Relaxed structures from a DFT study of a free-standing 0.85 nm diameter [100] nanowire of TiAl (P4/mmm); indices of the four-atom cell, 14 atoms per repeat

They can include metastable forms, forms that only their symmetry keeps from distorting, and reference structures, such as a clean host or a free molecule. Many lattices were held, and may come from another functional.

A wire (7 Al and 7 Ti atoms), relaxed in PBEsol:
14
Lattice="3.9766 0 0 0 19 0 0 -9.5 16.4545" pbc="T F F"
Ti 0 2.507 5.285
Ti 0 5.931 5.29
Ti 1.988 4.2 5.459
Al 1.988 2.152 7.215
Al 1.988 6.235 7.181
Al 0 4.15 7.294
Al 0 8.081 7.277
Ti 1.988 4.209 9.169
Ti 0 6.158 9.179
Ti 1.988 7.994 9.218
Ti 0 2.243 9.252
Al 1.988 2.329 11.099
Al 0 4.196 11.141
Al 1.988 6.115 11.122

A wire (7 Al and 7 Ti atoms), relaxed in r2SCAN:
14
Lattice="3.9766 0 0 0 19 0 0 -9.5 16.4545" pbc="T F F"
Ti 0 2.393 5.316
Ti 0 6.07 5.31
Ti 1.988 4.21 5.402
Al 1.988 2.142 7.202
Al 0 4.157 7.25
Al 1.988 6.246 7.196
Al 0 8.094 7.285
Ti 0 2.211 9.237
Ti 1.988 4.185 9.162
Ti 0 6.158 9.194
Ti 1.988 8.031 9.261
Al 1.988 2.327 11.11
Al 0 4.177 11.138
Al 1.988 6.1 11.118

A wire (7 Al and 7 Ti atoms, net moment 6.3 μB), relaxed in r2SCAN:
14
Lattice="3.9766 0 0 0 19 0 0 -9.5 16.4545" pbc="T F F"
Ti 0 2.253 5.332
Ti 0 6.13 5.279
Ti 1.988 4.189 5.357
Al 1.988 2.13 7.211
Al 0 4.17 7.221
Al 1.988 6.29 7.156
Al 0 8.133 7.282
Ti 1.988 4.209 9.1
Ti 0 2.238 9.233
Ti 0 6.202 9.211
Ti 1.988 7.996 9.308
Al 1.988 2.388 11.13
Al 0 4.185 11.144
Al 1.988 5.987 11.218
